Relaxed point defects in Y3BiO6 (R-3)

Each is one defect in a periodic cell, named by the atoms that it adds and removes. Nearby atoms may have rearranged, and its site needn't be the most stable one. Unless it was free, the lattice is the bulk crystal's, which may come from another functional.

Zr in place of one Y atom (Bi6O36Y17Zr, charge -1), loosely relaxed in r2SCAN:
60
Lattice="4.843 -8.3884 0 -4.843 -8.3884 0 0 0 -11.4793" pbc="T T T"
O -1.239 -13.246 -10.68
O 2.301 -11.364 -10.685
O -0.964 -9.046 -10.697
Y 0.878 -7.781 -10.076
Y -2.38 -5.202 -10.08
Y 1.52 -3.715 -10.084
O 0.657 -1.564 -10.061
O 3.239 -8.013 -9.884
O -3.86 -7.028 -9.893
O -1.057 -6.851 -9.175
O -0.561 -3.998 -9.213
Zr -0.909 -14.591 -9.15
Y 3.448 -10.253 -9.134
Y -2.493 -8.668 -9.13
O 1.782 -5.845 -9.147
Bi -0.009 -11.137 -8.791
O 0.827 -13.275 -8.516
O 1.373 -9.268 -8.496
O -2.317 -10.993 -8.436
Bi 0.028 -5.558 -7.632
O -0.943 -14.793 -7.069
O 3.632 -10.142 -6.889
O -2.704 -8.601 -6.886
Y 0.872 -13.309 -6.282
Y 1.41 -9.356 -6.276
Y -2.281 -10.875 -6.235
O 0.627 -7.206 -6.063
O -1.718 -5.308 -6.118
O 1.085 -4.215 -5.976
Bi -4.829 -8.409 -5.828
O -1.043 -12.601 -5.287
O 1.743 -11.411 -5.26
Y -1.478 -7.468 -5.259
Y 2.38 -5.93 -5.26
O -0.672 -9.554 -5.235
Y -0.897 -3.356 -5.223
O 2.819 -8.208 -4.674
O -3.676 -6.683 -4.678
O 0.846 -1.776 -4.631
Bi 0.011 -11.184 -3.754
O -1.211 -7.245 -3.056
O 2.046 -5.812 -3.065
O -0.815 -3.701 -3.025
Y 2.47 -8.081 -2.477
Y -3.359 -6.463 -2.474
Y 0.937 -2.224 -2.428
O 0.663 -12.771 -2.183
O -1.692 -10.946 -2.185
O 1.065 -9.829 -2.207
Bi 0.016 -5.597 -1.917
O -0.629 -15.201 -1.737
O 3.819 -9.73 -1.626
O -3.142 -8.604 -1.62
Y -1.452 -13.125 -1.391
Y 2.401 -11.491 -1.362
Y -0.902 -8.943 -1.366
O 0.942 -7.467 -0.803
O -2.073 -5.42 -0.781
O 1.24 -3.911 -0.797
Bi 0.014 -16.741 -0.098

Zr in place of one Y atom (Bi6O36Y17Zr, charge -3), loosely relaxed in r2SCAN:
60
Lattice="4.843 -8.3884 0 -4.843 -8.3884 0 0 0 -11.4793" pbc="T T T"
O 2.317 -11.322 -10.674
O -1.003 -9.085 -10.67
O -1.214 -13.259 -10.639
O 0.69 -1.618 -10.153
Y 0.836 -7.811 -10.061
O -3.867 -6.971 -10.117
Y -2.399 -5.177 -10.071
O 3.154 -8.03 -10.011
Y 1.535 -3.734 -10.047
O -1.124 -6.847 -9.227
O 1.778 -5.891 -9.173
O -0.552 -3.97 -9.2
Zr -0.907 -14.678 -9.148
Y 3.486 -10.203 -9.114
Y -2.582 -8.646 -9.13
Bi -0.012 -11.17 -8.699
O 0.844 -13.354 -8.449
O -2.318 -10.977 -8.394
O 1.35 -9.263 -8.437
Bi 0.011 -5.583 -7.617
O -1.106 -14.667 -7.057
O 3.54 -10.257 -6.868
O -2.524 -8.58 -6.878
Bi 0.002 -16.741 -6.651
Y 0.898 -13.272 -6.182
Y 1.363 -9.357 -6.176
Y -2.28 -10.903 -6.145
O 0.541 -7.199 -6.067
O -1.682 -5.257 -6.144
O 1.088 -4.296 -6.044
O -1.064 -12.61 -5.207
O 1.75 -11.415 -5.16
Y -1.537 -7.441 -5.201
Y 2.362 -5.994 -5.215
Y -0.835 -3.327 -5.189
O -0.682 -9.568 -5.121
O 2.528 -8.221 -4.622
O -3.535 -6.426 -4.596
O 1.004 -2.047 -4.583
Bi 0 -11.21 -3.678
O -1.199 -7.268 -2.995
O 2.05 -5.791 -3.017
O -0.827 -3.751 -2.996
Y 2.436 -8.101 -2.49
Y -3.36 -6.444 -2.456
Y 0.958 -2.26 -2.453
O 0.656 -12.769 -2.065
O -1.683 -10.97 -2.093
O 1.04 -9.849 -2.133
Bi 0.014 -5.608 -1.879
O -0.639 -15.215 -1.739
O 3.809 -9.754 -1.729
O -3.153 -8.616 -1.641
Y -1.452 -13.152 -1.336
Y 2.416 -11.489 -1.342
Y -0.925 -8.956 -1.329
O 0.898 -7.493 -0.776
O -2.041 -5.384 -0.761
O 1.249 -3.954 -0.753
Bi 4.827 -8.395 -0.158

Zr in place of one Y atom (Bi6O36Y17Zr, charge -2, atomic moments summing to 0.7 μB), loosely relaxed in r2SCAN:
60
Lattice="4.843 -8.3884 0 -4.843 -8.3884 0 0 0 -11.4793" pbc="T T T"
O 2.548 -11.294 -10.884
O -1.237 -13.217 -10.655
O -0.953 -9.053 -10.732
Y 0.847 -7.776 -10.076
O -3.895 -7.058 -10.076
Y -2.417 -5.136 -10.112
Y 1.514 -3.696 -10.026
O 0.625 -1.567 -10.011
O 3.203 -8.025 -9.866
O -1.114 -6.81 -9.274
Y -2.479 -8.697 -9.165
O 1.762 -5.83 -9.152
Zr -0.926 -14.601 -9.15
Y 3.38 -10.257 -9.091
O -0.586 -4.003 -9.111
Bi 0.287 -11.179 -8.658
O 0.794 -13.514 -8.473
O -2.358 -10.941 -8.432
O 1.299 -9.073 -8.356
Bi -0.004 -5.619 -7.649
O -1.007 -14.895 -7.051
O -2.695 -8.538 -6.91
O 3.633 -10.091 -6.837
Y 0.9 -13.314 -6.262
Y -2.299 -10.86 -6.286
Y 1.432 -9.315 -6.179
O -1.712 -5.301 -6.108
O 1.072 -4.226 -6.056
O 0.604 -7.19 -5.924
Bi -4.826 -8.383 -5.836
O -1.056 -12.6 -5.382
Y 2.369 -5.922 -5.27
O -0.686 -9.565 -5.246
Y -1.494 -7.467 -5.229
Y -0.87 -3.354 -5.248
O 1.765 -11.41 -5.132
O 2.854 -8.167 -4.669
O 0.891 -1.811 -4.65
O -3.675 -6.654 -4.637
Bi -0.044 -11.21 -3.759
O 2.065 -5.771 -3.062
O -0.734 -3.77 -3.068
O -1.231 -7.251 -3.027
Y 2.475 -8.062 -2.493
Y 0.958 -2.228 -2.452
Y -3.382 -6.483 -2.419
O 1.042 -9.821 -2.299
O 0.648 -12.771 -2.181
O -1.693 -10.947 -2.13
O 3.818 -9.732 -1.865
Bi 0.03 -5.602 -1.891
O -0.642 -15.198 -1.665
O -3.164 -8.614 -1.574
Y 2.449 -11.488 -1.501
Y -0.905 -8.945 -1.381
Y -1.453 -13.123 -1.348
O 0.967 -7.503 -0.81
O -2.072 -5.419 -0.813
O 1.23 -3.908 -0.768
Bi 4.776 -8.441 -0.078

Zr in place of one Y atom (Bi6O36Y17Zr, atomic moments summing to 0.7 μB), loosely relaxed in r2SCAN:
60
Lattice="4.843 -8.3884 0 -4.843 -8.3884 0 0 0 -11.4793" pbc="T T T"
O 2.196 -11.348 -10.652
O -1.229 -13.225 -10.607
O -0.887 -9.114 -10.637
Y 0.92 -7.747 -10.012
Y -2.385 -5.261 -10.031
Y 1.455 -3.715 -10.028
O 0.64 -1.579 -9.972
Bi -0.023 -11.165 -9.839
O 3.224 -8.017 -9.808
O -3.868 -7.032 -9.834
O -1.065 -6.884 -9.176
O -0.623 -3.997 -9.186
Zr -0.892 -14.585 -9.057
Y 3.402 -10.25 -9.059
Y -2.483 -8.702 -9.062
O 1.793 -5.832 -9.076
O 0.768 -13.192 -8.509
O -2.147 -10.984 -8.494
O 1.277 -9.385 -8.495
Bi 0.002 -5.572 -7.594
O -0.921 -14.853 -7.007
O 3.651 -10.104 -6.859
O -2.767 -8.6 -6.865
Y 0.893 -13.401 -6.299
Y -2.369 -10.876 -6.288
Y 1.458 -9.284 -6.293
O -1.716 -5.354 -6.073
O 0.632 -7.176 -6.034
O 1.04 -4.22 -5.993
Bi 0.004 -0.026 -5.757
O 1.684 -11.424 -5.454
O -1.046 -12.554 -5.435
O -0.651 -9.609 -5.437
Y -1.474 -7.505 -5.232
Y 2.375 -5.905 -5.23
Y -0.937 -3.364 -5.212
O 2.784 -8.184 -4.638
O -3.652 -6.694 -4.635
O 0.837 -1.824 -4.614
Bi 0.001 -11.186 -3.848
O -1.193 -7.296 -3.025
O 2.055 -5.779 -3.033
O -0.862 -3.709 -3.014
Y 2.468 -8.066 -2.433
Y -3.36 -6.486 -2.431
Y 0.916 -2.234 -2.409
O 0.664 -12.778 -2.283
O -1.708 -10.953 -2.299
O 1.058 -9.824 -2.276
Bi 0.014 -5.603 -1.875
O -0.626 -15.187 -1.652
O 3.795 -9.738 -1.576
O -3.135 -8.634 -1.54
Y -1.429 -13.078 -1.373
Y 2.356 -11.5 -1.388
Y -0.883 -8.993 -1.371
O 0.917 -7.484 -0.762
O -2.099 -5.396 -0.751
O 1.257 -3.907 -0.76
Bi 0 -16.757 -0.038
